Relaxed surfaces of RbCsNi12In14 (P-3m1)

Miller indices refer to the conventional cell with roughly a = 5.2 Å, c = 47.8 Å. A slab's termination, or an adsorbate's site, needn't be the most stable one. Unless it was free, the lattice is the bulk crystal's, which may come from another functional.

A (11-20) slab (8 Cs, 112 In, 96 Ni and 8 Rb atoms), relaxed in r2SCAN+rVV10 with the first 96 atoms held:
224
Lattice="9.0129 0 0 0 47.8225 0 0 0 26.7891" pbc="T T F"
Rb 3.004 1.029 12.094
In 0 3.125 12.094
In 6.009 3.131 12.094
In 3.004 5.273 12.094
Ni 7.512 5.315 12.094
In 0 7.456 12.094
In 6.009 7.453 12.094
In 3.004 9.614 12.094
Ni 7.51 9.615 12.094
In 0 11.765 12.094
In 6.009 11.766 12.094
In 3.004 13.917 12.094
Ni 7.511 13.916 12.094
In 0 16.077 12.094
In 6.009 16.075 12.094
Ni 7.51 18.215 12.094
In 3.004 18.269 12.094
In 0 20.398 12.094
In 6.009 20.402 12.094
Cs 3.004 22.71 12.094
Cs 6.009 25.113 12.094
In 0 27.424 12.094
In 3.004 27.42 12.094
Ni 1.503 29.608 12.094
In 6.009 29.554 12.094
In 0 31.745 12.094
In 3.004 31.747 12.094
Ni 1.502 33.906 12.094
In 6.009 33.905 12.094
In 0 36.058 12.094
In 3.004 36.056 12.094
Ni 1.503 38.208 12.094
In 6.009 38.208 12.094
In 0 40.367 12.094
In 3.004 40.369 12.094
Ni 1.501 42.508 12.094
In 6.009 42.549 12.094
In 0 44.697 12.094
In 3.004 44.691 12.094
Rb 6.009 46.794 12.094
Ni 0.751 5.315 13.394
Ni 5.257 5.315 13.396
Ni 0.751 9.615 13.395
Ni 5.258 9.615 13.394
Ni 0.751 13.916 13.394
Ni 5.257 13.916 13.395
Ni 0.752 18.215 13.396
Ni 5.258 18.215 13.393
Ni 3.755 29.608 13.393
Ni 8.261 29.608 13.396
Ni 3.755 33.906 13.395
Ni 8.262 33.906 13.394
Ni 3.755 38.208 13.394
Ni 8.262 38.208 13.395
Ni 3.756 42.508 13.396
Ni 8.262 42.508 13.394
Rb 7.511 1.029 14.695
In 1.502 3.131 14.695
In 4.506 3.125 14.695
Ni 3.005 5.315 14.695
In 7.511 5.273 14.695
In 1.502 7.453 14.695
In 4.506 7.456 14.695
Ni 3.004 9.615 14.695
In 7.511 9.614 14.695
In 1.502 11.766 14.695
In 4.506 11.765 14.695
Ni 3.005 13.916 14.695
In 7.511 13.917 14.695
In 1.502 16.075 14.695
In 4.506 16.077 14.695
Ni 3.003 18.215 14.695
In 7.511 18.269 14.695
In 1.502 20.402 14.695
In 4.506 20.398 14.695
Cs 7.511 22.71 14.695
Cs 1.502 25.113 14.695
In 4.506 27.424 14.695
In 7.511 27.42 14.695
In 1.502 29.554 14.695
Ni 6.01 29.608 14.695
In 4.506 31.745 14.695
In 7.511 31.747 14.695
In 1.502 33.905 14.695
Ni 6.008 33.906 14.695
In 4.506 36.058 14.695
In 7.511 36.056 14.695
In 1.502 38.208 14.695
Ni 6.009 38.208 14.695
In 4.506 40.367 14.695
In 7.511 40.369 14.695
In 1.502 42.549 14.695
Ni 6.007 42.508 14.695
In 4.506 44.697 14.695
In 7.511 44.691 14.695
Rb 1.502 46.794 14.695
Ni 0.655 5.345 8.548
Ni 0.643 13.771 8.54
Ni 0.607 18.343 8.515
Ni 8.406 29.479 8.515
Ni 8.37 34.052 8.54
Ni 8.358 42.477 8.548
Ni 5.3 9.615 8.573
Cs 7.29 22.335 8.594
Cs 1.723 25.487 8.594
Ni 3.713 38.207 8.573
Rb 7.22 1.229 8.755
Rb 1.793 46.593 8.755
In 1.372 16.062 9.186
In 7.64 31.761 9.186
In 1.38 3.052 9.348
In 1.447 7.621 9.331
In 7.566 40.202 9.331
In 7.633 44.77 9.348
In 4.494 7.341 9.386
In 1.497 11.581 9.361
In 4.506 11.897 9.371
In 1.466 20.513 9.4
In 7.547 27.31 9.4
In 4.507 35.926 9.371
In 7.516 36.241 9.361
In 4.518 40.482 9.386
In 4.324 3.318 9.529
In 7.374 5.353 9.475
In 7.626 9.626 9.467
In 7.369 13.835 9.474
In 7.359 18.249 9.486
In 1.654 29.573 9.486
In 1.644 33.987 9.474
In 1.386 38.196 9.467
In 1.639 42.47 9.475
In 4.689 44.505 9.529
Ni 2.839 5.381 9.568
Ni 3.117 9.6 9.566
Ni 2.872 13.891 9.56
In 4.353 16.038 9.576
Ni 2.86 18.164 9.576
In 4.367 20.222 9.554
In 4.646 27.601 9.554
Ni 6.153 29.658 9.576
In 4.66 31.784 9.576
Ni 6.141 33.932 9.56
Ni 5.896 38.223 9.566
Ni 6.174 42.441 9.568
Ni 0.717 5.328 10.83
Ni 5.235 5.337 10.799
Ni 0.765 9.605 10.803
Ni 5.284 9.616 10.825
Ni 0.722 13.912 10.81
Ni 5.224 13.921 10.78
Ni 0.717 18.197 10.812
Ni 5.219 18.162 10.779
Ni 8.296 29.625 10.812
Ni 3.794 29.661 10.779
Ni 3.789 33.902 10.78
Ni 8.291 33.911 10.81
Ni 3.728 38.206 10.825
Ni 8.248 38.217 10.803
Ni 3.777 42.485 10.799
Ni 8.296 42.494 10.83
Ni 0.729 5.337 15.99
Ni 5.223 5.328 15.959
Ni 0.778 9.616 15.964
Ni 5.271 9.605 15.986
Ni 0.717 13.921 16.01
Ni 5.228 13.912 15.98
Ni 0.713 18.162 16.01
Ni 5.223 18.197 15.977
Ni 3.79 29.625 15.977
Ni 8.3 29.661 16.01
Ni 3.784 33.911 15.98
Ni 8.296 33.902 16.01
Ni 3.742 38.217 15.986
Ni 8.235 38.206 15.964
Ni 3.79 42.494 15.959
Ni 8.284 42.485 15.99
Ni 7.345 5.381 17.221
Ni 7.623 9.6 17.224
Ni 7.378 13.891 17.229
In 8.859 16.038 17.213
Ni 7.367 18.164 17.213
In 8.873 20.222 17.235
In 0.14 27.601 17.235
Ni 1.646 29.658 17.213
In 0.154 31.784 17.213
Ni 1.635 33.932 17.229
Ni 1.39 38.223 17.224
Ni 1.667 42.441 17.221
In 8.83 3.318 17.26
In 2.867 5.353 17.314
In 3.12 9.626 17.322
In 2.862 13.835 17.315
In 2.853 18.249 17.303
In 6.16 29.573 17.303
In 6.151 33.987 17.315
In 5.893 38.196 17.322
In 6.146 42.47 17.314
In 0.183 44.505 17.26
In 5.887 3.052 17.441
In 9.001 7.341 17.403
In 6.004 11.581 17.428
In 9.012 11.897 17.418
In 5.972 20.513 17.389
In 3.041 27.31 17.389
In 0.001 35.926 17.418
In 3.009 36.241 17.428
In 0.012 40.482 17.403
In 3.126 44.77 17.441
In 5.953 7.621 17.458
In 3.06 40.202 17.458
In 5.879 16.062 17.603
In 3.134 31.761 17.603
Rb 2.713 1.229 18.034
Rb 6.3 46.593 18.034
Ni 5.161 5.345 18.241
Ni 0.794 9.615 18.216
Ni 5.15 13.771 18.249
Cs 2.783 22.335 18.195
Cs 6.23 25.487 18.195
Ni 3.863 34.052 18.249
Ni 8.219 38.207 18.216
Ni 3.852 42.477 18.241
Ni 5.114 18.343 18.274
Ni 3.899 29.479 18.274

A (01-12) slab (6 Cs, 84 In, 72 Ni and 6 Rb atoms), relaxed in r2SCAN+rVV10 with the first 88 atoms held:
168
Lattice="5.2036 0 0 0 48.6644 0 0 0 31.8683" pbc="T T F"
Rb 2.602 0.38 12.434
Ni 0 15.623 12.618
In 2.602 15.624 12.619
Ni 1.301 35.963 12.607
Ni 3.902 35.963 12.607
In 0 22.275 12.894
In 0 38.215 12.947
In 0 4.74 13.141
In 2.602 29.454 13.069
Ni 0 44.833 13.229
In 2.602 44.873 13.22
Ni 0 11.396 13.416
In 2.602 11.396 13.415
Ni 1.3 31.739 13.404
Ni 3.904 31.739 13.404
In 0 18.023 13.695
In 0 33.98 13.745
Ni 1.3 20.264 14.036
Ni 3.904 20.264 14.036
Ni 0 40.607 14.024
In 2.602 40.607 14.024
In 2.602 7.129 14.219
Ni 0 7.17 14.211
In 0 47.262 14.299
In 2.602 22.549 14.371
In 0 13.788 14.493
In 0 29.728 14.546
Ni 1.301 16.04 14.833
Ni 3.902 16.04 14.833
Ni 0 36.38 14.821
In 2.602 36.379 14.821
Rb 2.602 2.958 15.006
In 0 43.007 15.101
In 2.602 18.303 15.171
In 0 9.55 15.292
Cs 0 25.099 15.419
Ni 1.3 45.25 15.442
Ni 3.904 45.25 15.442
Ni 1.3 11.813 15.629
Ni 3.903 11.813 15.629
In 2.602 32.103 15.627
Ni 0 32.156 15.616
In 2.602 47.535 15.776
In 0 38.772 15.899
In 2.602 14.065 15.969
In 0 5.303 16.092
In 0 20.735 16.241
Ni 1.301 41.024 16.239
Ni 3.902 41.024 16.239
Ni 2.602 20.682 16.252
Ni 1.302 7.588 16.426
Ni 3.902 7.588 16.426
Cs 2.602 27.738 16.45
In 2.602 43.287 16.576
In 0 34.535 16.697
In 2.602 9.83 16.768
Rb 0 1.215 16.863
In 0 16.459 17.047
Ni 2.602 16.457 17.047
Ni 1.301 36.797 17.035
Ni 3.903 36.797 17.035
In 2.602 23.109 17.322
In 2.602 39.049 17.375
In 0 30.288 17.498
In 2.602 5.575 17.57
In 0 45.708 17.649
Ni 2.602 45.667 17.658
In 0 12.23 17.844
Ni 2.602 12.231 17.844
Ni 1.302 32.573 17.832
Ni 3.902 32.573 17.832
In 2.602 18.857 18.123
In 2.602 34.815 18.173
Ni 1.302 21.099 18.465
Ni 3.902 21.099 18.465
In 0 41.442 18.453
Ni 2.602 41.441 18.452
In 0 7.964 18.648
Ni 2.602 8.005 18.639
In 2.602 48.097 18.727
In 0 23.384 18.799
In 2.602 14.623 18.922
In 2.602 30.563 18.975
In 0 37.214 19.25
Ni 2.602 37.215 19.25
Ni 1.301 16.875 19.262
Ni 3.903 16.875 19.262
Rb 0 3.793 19.434
In 0 14.717 8.205
Ni 2.602 14.749 8.41
In 2.602 17.192 9.027
Rb 0 2.718 9.476
In 0 39.764 9.614
In 0 21.411 9.65
In 0 6.39 9.796
Ni 1.39 19.303 9.785
Ni 3.813 19.303 9.785
Ni 2.602 39.811 9.835
In 2.602 29.471 9.881
Ni 2.602 6.337 9.992
In 2.602 12.773 9.999
In 2.602 46.259 10.004
Cs 2.602 23.9 10.296
Ni 1.328 15.173 10.4
Ni 3.876 15.173 10.4
In 2.602 42.251 10.575
In 2.602 8.775 10.745
In 0 17.385 10.736
In 0 31.426 11.136
Ni 1.286 44.385 11.12
Ni 3.918 44.385 11.12
In 0 46.705 11.236
Ni 1.32 10.966 11.29
Ni 3.884 10.966 11.29
Ni 2.602 31.395 11.362
In 2.602 37.785 11.366
In 0 13.21 11.502
Cs 0 27.1 11.548
In 2.602 4.383 11.608
Ni 0 19.837 11.792
Ni 1.324 40.165 11.82
Ni 3.879 40.165 11.82
In 2.602 19.942 11.894
Ni 1.309 6.752 12.022
Ni 3.895 6.752 12.022
In 2.602 33.798 12.094
In 0 42.395 12.123
In 0 8.98 12.307
In 2.602 43.858 19.561
In 2.602 10.442 19.745
In 0 19.039 19.774
Ni 1.293 46.085 19.847
Ni 3.911 46.085 19.847
Ni 1.277 12.673 20.048
Ni 3.926 12.673 20.048
In 0 32.896 19.974
Ni 2.602 33 20.076
Cs 2.602 25.737 20.32
In 0 48.454 20.261
In 2.602 39.628 20.366
In 0 15.053 20.502
Ni 0 21.442 20.507
In 2.602 6.132 20.633
Ni 1.282 41.872 20.578
Ni 3.921 41.872 20.578
Ni 1.316 8.452 20.748
Ni 3.887 8.452 20.748
In 2.602 21.411 20.732
In 2.602 35.453 21.132
In 0 44.063 21.124
In 0 10.587 21.293
Ni 1.274 37.665 21.468
Ni 3.93 37.665 21.468
Cs 0 28.938 21.573
In 0 6.579 21.864
In 0 40.065 21.869
Ni 0 46.501 21.877
Ni 0 13.026 22.033
In 0 23.367 21.987
Ni 1.212 33.535 22.083
Ni 3.992 33.535 22.083
In 2.602 46.447 22.072
In 2.602 31.427 22.218
In 2.602 13.074 22.254
Rb 2.602 1.455 22.392
In 0 35.645 22.841
Ni 0 38.088 23.459
In 2.602 38.121 23.664

A (10-12) slab (6 Cs, 84 In, 72 Ni and 6 Rb atoms), relaxed in r2SCAN+rVV10 with the first 90 atoms held:
168
Lattice="5.2036 0 0 0 48.6644 0 0 0 32.0088" pbc="T T F"
In 0 39.669 12.409
Cs 0 24.122 12.536
In 0 8.335 12.618
Ni 2.602 8.336 12.619
Ni 1.301 37.407 12.748
Ni 3.902 37.407 12.748
In 2.602 1.686 12.894
In 2.602 19.211 13.14
In 2.602 35.154 13.087
In 0 43.924 13.211
In 0 12.564 13.415
Ni 2.602 12.563 13.415
In 0 28.486 13.359
Ni 2.602 28.539 13.368
Ni 1.3 41.633 13.543
Ni 3.904 41.633 13.543
In 2.602 5.933 13.694
In 2.602 39.392 13.886
Ni 1.3 3.693 14.037
Ni 3.904 3.693 14.037
In 0 16.84 14.221
Ni 2.602 16.786 14.212
In 0 32.762 14.165
Ni 2.602 32.763 14.165
In 0 1.402 14.369
In 2.602 26.115 14.441
In 2.602 10.171 14.493
In 2.602 43.64 14.686
Ni 1.301 7.919 14.833
Ni 3.902 7.919 14.833
Cs 0 21.204 15.044
In 0 36.991 14.962
Ni 2.602 36.99 14.961
In 0 5.657 15.171
In 2.602 30.362 15.241
In 2.602 14.406 15.291
Rb 2.602 47.728 15.457
Ni 1.301 12.145 15.63
Ni 3.903 12.145 15.63
Ni 1.3 28.122 15.584
Ni 3.904 28.122 15.584
Ni 2.602 41.216 15.759
In 0 41.257 15.766
In 0 25.833 15.916
In 0 9.892 15.969
In 2.602 34.599 16.04
In 2.602 18.658 16.093
In 2.602 3.235 16.243
Ni 0 3.276 16.25
Ni 1.302 16.37 16.425
Ni 3.902 16.37 16.425
Ni 1.301 32.346 16.379
Ni 3.902 32.346 16.379
Rb 0 45.428 16.552
In 0 30.085 16.718
In 0 14.13 16.768
In 2.602 38.834 16.838
Ni 0 7.501 17.048
In 2.602 7.501 17.047
Cs 2.602 23.287 16.965
Ni 1.3 36.573 17.176
Ni 3.903 36.573 17.176
In 0 0.851 17.322
In 0 34.32 17.516
In 0 18.376 17.568
In 2.602 43.089 17.64
Ni 0 11.728 17.843
In 2.602 11.729 17.844
Ni 0 27.705 17.796
In 2.602 27.651 17.787
Ni 1.302 40.799 17.972
Ni 3.902 40.799 17.972
In 0 5.099 18.123
In 0 38.558 18.314
Ni 1.302 2.858 18.465
Ni 3.902 2.858 18.465
Ni 0 15.952 18.641
In 2.602 16.005 18.65
Ni 0 31.929 18.594
In 2.602 31.928 18.593
In 2.602 0.567 18.797
In 0 9.337 18.922
In 0 25.281 18.869
In 0 42.805 19.115
Ni 1.3 7.084 19.261
Ni 3.903 7.084 19.261
Ni 0 36.156 19.39
In 2.602 36.156 19.39
Cs 2.602 20.369 19.472
In 2.602 4.823 19.599
In 2.602 9.113 8.183
Ni 0 9.031 8.385
In 0 2.585 8.718
In 2.602 13.445 8.986
Ni 0 13.396 9.138
In 0 6.634 9.183
Cs 2.602 21.192 9.318
Ni 1.309 4.508 9.754
Ni 3.895 4.508 9.754
In 2.602 17.509 9.779
In 2.602 2.173 9.898
In 0 11.028 9.927
Ni 0 17.703 9.966
In 0 27.155 10.122
Ni 1.283 8.743 10.412
Ni 3.921 8.743 10.412
In 2.602 6.524 10.717
In 0 15.302 10.745
Rb 2.602 45.014 10.763
In 0 31.242 10.88
Rb 0 48.334 11.119
Ni 1.288 12.98 11.209
Ni 3.915 12.98 11.209
Ni 1.298 29.024 11.256
Ni 3.906 29.024 11.256
In 2.602 41.689 11.287
In 2.602 26.717 11.387
In 2.602 10.726 11.526
Ni 0 42.035 11.494
In 0 19.587 11.646
In 0 35.446 11.654
Ni 2.602 4.121 11.821
In 0 4.055 11.884
Ni 1.296 17.216 12.029
Ni 3.908 17.216 12.029
Ni 1.265 33.203 12.027
Ni 3.938 33.203 12.027
In 2.602 30.993 12.236
In 2.602 14.963 12.336
In 0 29.529 19.672
In 0 13.498 19.773
Ni 1.337 11.288 19.982
Ni 3.867 11.288 19.982
Ni 1.306 27.275 19.98
Ni 3.898 27.275 19.98
In 2.602 40.437 20.125
Ni 0 40.37 20.188
In 2.602 9.045 20.355
In 2.602 24.905 20.363
Ni 2.602 2.456 20.515
In 0 33.765 20.483
In 0 17.774 20.622
In 0 2.802 20.722
Ni 1.304 15.467 20.752
Ni 3.9 15.467 20.752
Ni 1.313 31.512 20.8
Ni 3.89 31.512 20.8
Rb 2.602 44.822 20.89
In 2.602 13.25 21.129
Rb 0 48.142 21.245
In 2.602 29.189 21.264
In 0 37.968 21.292
Ni 1.319 35.748 21.597
Ni 3.885 35.748 21.597
In 2.602 17.337 21.887
Ni 2.602 26.788 22.043
In 2.602 33.463 22.082
In 0 42.318 22.111
In 0 26.983 22.23
Ni 1.293 39.983 22.254
Ni 3.911 39.983 22.254
Cs 0 23.3 22.691
In 2.602 37.857 22.826
Ni 2.602 31.096 22.87
In 0 31.047 23.023
In 2.602 41.906 23.29
Ni 2.602 35.46 23.624
In 0 35.378 23.826

A (10-10) slab (6 Cs, 84 In, 72 Ni and 6 Rb atoms), relaxed in r2SCAN+rVV10 with the first 112 atoms held:
168
Lattice="5.2036 0 0 0 47.8225 0 0 0 32.9036" pbc="T T F"
In 2.602 3.131 12.696
In 2.602 7.453 12.696
In 2.602 11.766 12.696
In 2.602 16.075 12.696
In 2.602 20.402 12.696
Cs 2.602 25.113 12.696
Ni 0 29.608 12.695
In 2.602 29.554 12.696
Ni 0 33.906 12.697
In 2.602 33.905 12.696
Ni 0 38.208 12.696
In 2.602 38.208 12.696
Ni 0 42.508 12.698
In 2.602 42.549 12.696
Rb 2.602 46.794 12.696
Ni 1.3 5.315 13.448
Ni 3.904 5.315 13.448
Ni 1.301 9.615 13.447
Ni 3.902 9.615 13.447
Ni 1.301 13.916 13.448
Ni 3.903 13.916 13.448
Ni 1.302 18.215 13.447
Ni 3.902 18.215 13.447
In 0 3.125 14.199
In 0 7.456 14.199
In 0 11.765 14.199
In 0 16.077 14.199
In 0 20.398 14.199
In 0 27.424 14.199
In 0 31.745 14.199
In 0 36.058 14.199
In 0 40.367 14.199
In 0 44.697 14.199
Ni 1.301 33.906 14.95
Ni 3.903 33.906 14.95
Ni 1.301 38.208 14.95
Ni 3.902 38.208 14.95
Ni 1.3 42.508 14.949
Ni 3.904 42.508 14.949
Ni 1.302 29.608 14.95
Ni 3.902 29.608 14.95
Rb 2.602 1.029 15.701
Ni 0 5.315 15.7
In 2.602 5.273 15.701
Ni 0 9.615 15.701
In 2.602 9.614 15.701
Ni 0 13.916 15.7
In 2.602 13.917 15.701
Ni 0 18.215 15.702
In 2.602 18.269 15.701
Cs 2.602 22.71 15.701
In 2.602 27.42 15.701
In 2.602 31.747 15.701
In 2.602 36.056 15.701
In 2.602 40.369 15.701
In 2.602 44.691 15.701
In 0 3.131 17.203
In 0 7.453 17.203
In 0 11.766 17.203
In 0 16.075 17.203
In 0 20.402 17.203
Cs 0 25.113 17.203
In 0 29.554 17.203
Ni 2.602 29.608 17.202
In 0 33.905 17.203
Ni 2.602 33.906 17.203
In 0 38.208 17.203
Ni 2.602 38.208 17.202
In 0 42.549 17.203
Ni 2.602 42.508 17.204
Rb 0 46.794 17.203
Ni 1.302 5.315 17.955
Ni 3.902 5.315 17.955
Ni 1.3 9.615 17.954
Ni 3.903 9.615 17.954
Ni 1.301 13.916 17.954
Ni 3.902 13.916 17.954
Ni 1.3 18.215 17.953
Ni 3.904 18.215 17.953
In 2.602 3.125 18.705
In 2.602 7.456 18.705
In 2.602 11.765 18.705
In 2.602 16.077 18.705
In 2.602 20.398 18.705
In 2.602 27.424 18.705
In 2.602 31.745 18.705
In 2.602 36.058 18.705
In 2.602 40.367 18.705
In 2.602 44.697 18.705
Ni 1.3 29.608 19.457
Ni 3.904 29.608 19.457
Ni 1.301 33.906 19.456
Ni 3.902 33.906 19.456
Ni 1.3 38.208 19.456
Ni 3.903 38.208 19.456
Ni 1.302 42.508 19.456
Ni 3.902 42.508 19.456
Rb 0 1.029 20.207
In 0 5.273 20.207
Ni 2.602 5.315 20.206
In 0 9.614 20.207
Ni 2.602 9.615 20.208
In 0 13.917 20.207
Ni 2.602 13.916 20.207
Ni 2.602 18.215 20.208
In 0 18.269 20.207
Cs 0 22.71 20.207
In 0 27.42 20.207
In 0 31.747 20.207
In 0 36.056 20.207
In 0 40.369 20.207
In 0 44.691 20.207
In 0 42.432 8.198
Ni 2.602 42.436 8.418
In 2.602 40.187 9.586
In 2.602 36.048 9.732
In 2.602 27.636 9.763
In 2.602 31.784 9.751
In 2.602 44.622 9.773
Cs 0 21.533 10.108
Rb 0 5.784 10.453
Ni 1.301 29.679 10.531
Ni 3.902 29.679 10.531
Ni 1.336 33.92 10.512
Ni 3.868 33.92 10.512
Ni 1.325 38.174 10.525
Ni 3.879 38.174 10.525
Ni 1.302 42.42 10.453
Ni 3.902 42.42 10.453
In 0 27.439 11.091
In 0 31.797 11.13
In 0 36.044 11.115
In 0 44.657 11.128
In 0 9.672 11.174
In 0 13.925 11.174
In 0 18.001 11.185
In 0 40.32 11.171
Ni 2.602 9.59 11.373
Ni 2.602 13.921 11.364
Ni 2.602 18.243 11.351
Ni 0 33.902 21.54
Ni 0 38.232 21.53
Ni 0 29.579 21.553
In 2.602 7.502 21.733
In 2.602 29.822 21.719
In 2.602 33.897 21.729
In 2.602 38.15 21.729
In 2.602 3.165 21.775
In 2.602 11.778 21.789
In 2.602 16.025 21.774
In 2.602 20.383 21.813
Ni 1.277 9.648 22.379
Ni 3.927 9.648 22.379
Ni 1.266 13.902 22.392
Ni 3.938 13.902 22.392
Ni 1.3 18.143 22.372
Ni 3.903 18.143 22.372
Ni 1.3 5.402 22.451
Ni 3.903 5.402 22.451
Rb 2.602 42.038 22.451
Cs 2.602 26.289 22.795
In 0 3.2 23.131
In 0 20.186 23.141
In 0 11.774 23.171
In 0 16.039 23.153
In 0 7.635 23.318
Ni 0 5.386 24.486
In 2.602 5.391 24.705

A (10-13) slab (6 Cs, 84 In, 72 Ni and 6 Rb atoms), relaxed in r2SCAN+rVV10 with the first 92 atoms held:
168
Lattice="5.2036 0 0 2.6018 49.6967 0 0 0 31.8146" pbc="T T F"
Ni 1.301 13.596 12.466
Ni 3.903 13.596 12.466
In 2.602 27.616 12.526
In 5.204 11.321 12.603
Cs 5.204 22.671 12.689
Ni 2.602 34.262 12.845
In 5.204 34.261 12.844
In 5.204 45.463 12.889
Ni 3.904 43.152 13.015
Ni 6.504 43.152 13.015
In 5.204 2.196 13.145
In 2.602 40.89 13.157
In 2.602 8.843 13.464
Ni 5.204 8.844 13.464
In 2.602 20.041 13.507
Ni 1.302 17.732 13.634
Ni 3.902 17.732 13.634
In 2.602 31.774 13.702
In 5.204 15.471 13.776
Ni 3.904 29.513 13.844
Ni 6.503 29.513 13.844
In 5.204 27.204 13.971
Ni 2.602 38.401 14.014
In 5.204 38.402 14.015
In 5.204 6.355 14.321
In 2.602 45.049 14.333
Ni 1.302 4.093 14.463
Ni 3.902 4.093 14.463
In 2.602 1.782 14.589
In 2.602 12.984 14.634
Ni 5.204 12.983 14.634
Cs 2.602 24.574 14.789
In 2.602 35.924 14.875
In 5.204 19.629 14.952
Ni 3.902 33.649 15.012
Ni 6.505 33.649 15.012
In 5.204 31.367 15.148
Ni 2.602 42.539 15.185
In 5.204 42.579 15.196
In 5.204 10.505 15.494
Rb 2.602 49.052 15.464
Ni 1.3 8.231 15.632
Ni 3.903 8.231 15.632
In 2.602 5.948 15.767
Ni 5.204 17.119 15.804
In 2.602 17.171 15.818
In 2.602 28.848 15.997
Ni 5.204 28.9 16.01
In 2.602 40.07 16.047
Ni 3.903 37.788 16.183
Ni 6.504 37.788 16.183
In 5.204 35.514 16.32
Rb 5.204 46.664 16.35
In 5.204 3.44 16.619
Ni 2.602 3.48 16.629
In 5.204 14.652 16.667
Ni 1.301 12.37 16.802
Ni 3.902 12.37 16.802
In 2.602 10.095 16.94
In 5.204 26.39 16.863
Cs 2.602 21.445 17.026
In 2.602 33.035 17.181
Ni 5.204 33.036 17.181
In 2.602 44.237 17.225
Ni 3.902 41.926 17.352
Ni 6.505 41.926 17.352
In 2.602 0.97 17.482
In 5.204 39.664 17.493
Ni 2.602 7.618 17.801
In 5.204 7.617 17.8
In 5.204 18.815 17.844
Ni 1.3 16.506 17.971
Ni 3.904 16.506 17.971
In 5.204 30.548 18.038
In 2.602 14.245 18.113
Ni 3.902 28.287 18.18
Ni 6.506 28.287 18.18
In 2.602 25.978 18.307
In 2.602 37.176 18.351
Ni 5.204 37.175 18.35
In 2.602 5.129 18.658
In 5.204 43.823 18.669
Ni 1.3 2.867 18.799
Ni 3.904 2.867 18.799
In 5.204 0.556 18.926
Ni 2.602 11.757 18.97
In 5.204 11.758 18.971
Cs 5.204 23.348 19.125
In 5.204 34.698 19.212
In 2.602 18.403 19.288
Ni 3.903 32.423 19.349
Ni 6.504 32.423 19.349
In 5.204 29.145 8.276
In 2.602 3.456 9.072
In 5.204 10.016 9.119
Ni 2.602 9.914 9.31
In 5.204 33.08 9.435
In 2.602 28.55 9.541
Ni 3.926 30.838 9.656
Ni 6.481 30.838 9.656
In 2.602 7.454 9.888
Cs 5.204 25.808 10.001
In 5.204 2.945 10.207
Ni 1.294 5.284 10.27
Ni 3.91 5.284 10.27
In 5.204 14.254 10.288
Ni 2.602 14.186 10.445
Rb 2.602 46.695 10.518
In 5.204 37.175 10.591
In 2.602 32.706 10.766
Ni 3.938 34.915 10.755
Ni 6.469 34.915 10.755
In 2.602 43.329 10.765
In 2.602 11.762 11.027
Ni 5.204 43.683 11.019
Rb 2.602 0.321 11.208
Ni 1.318 9.446 11.303
Ni 3.885 9.446 11.303
In 5.204 7.207 11.408
In 5.204 18.451 11.475
In 5.204 41.211 11.545
Ni 2.602 18.393 11.625
In 5.204 30.08 11.726
Ni 2.602 30.174 11.659
In 2.602 36.784 11.919
Ni 3.927 39.009 11.928
Ni 6.48 39.009 11.928
In 2.602 15.941 12.212
Ni 5.204 4.716 12.293
In 2.602 4.643 12.351
Ni 5.204 41.303 19.521
In 2.602 41.376 19.463
In 2.602 30.078 19.603
Ni 1.276 7.01 19.886
Ni 3.927 7.01 19.886
In 2.602 9.234 19.895
In 5.204 15.938 20.088
Ni 2.602 15.845 20.156
Ni 2.602 27.626 20.19
In 5.204 4.808 20.269
In 5.204 27.568 20.339
In 5.204 38.812 20.407
Ni 3.885 36.573 20.511
Ni 6.522 36.573 20.511
Rb 2.602 45.698 20.607
Ni 5.204 2.336 20.796
In 2.602 34.257 20.787
In 2.602 13.313 21.049
In 2.602 2.69 21.05
Ni 1.266 11.104 21.059
Ni 3.938 11.104 21.059
In 5.204 8.844 21.223
Rb 5.204 49.021 21.297
Ni 2.602 31.833 21.369
In 5.204 31.765 21.526
Ni 3.91 40.734 21.544
Ni 6.497 40.734 21.544
In 5.204 43.074 21.608
Cs 5.204 20.211 21.814
In 2.602 38.565 21.926
Ni 1.278 15.181 22.159
Ni 3.926 15.181 22.159
In 2.602 17.469 22.274
In 5.204 12.938 22.38
Ni 2.602 36.105 22.504
In 5.204 36.003 22.696
In 2.602 42.563 22.743
In 5.204 16.874 23.539
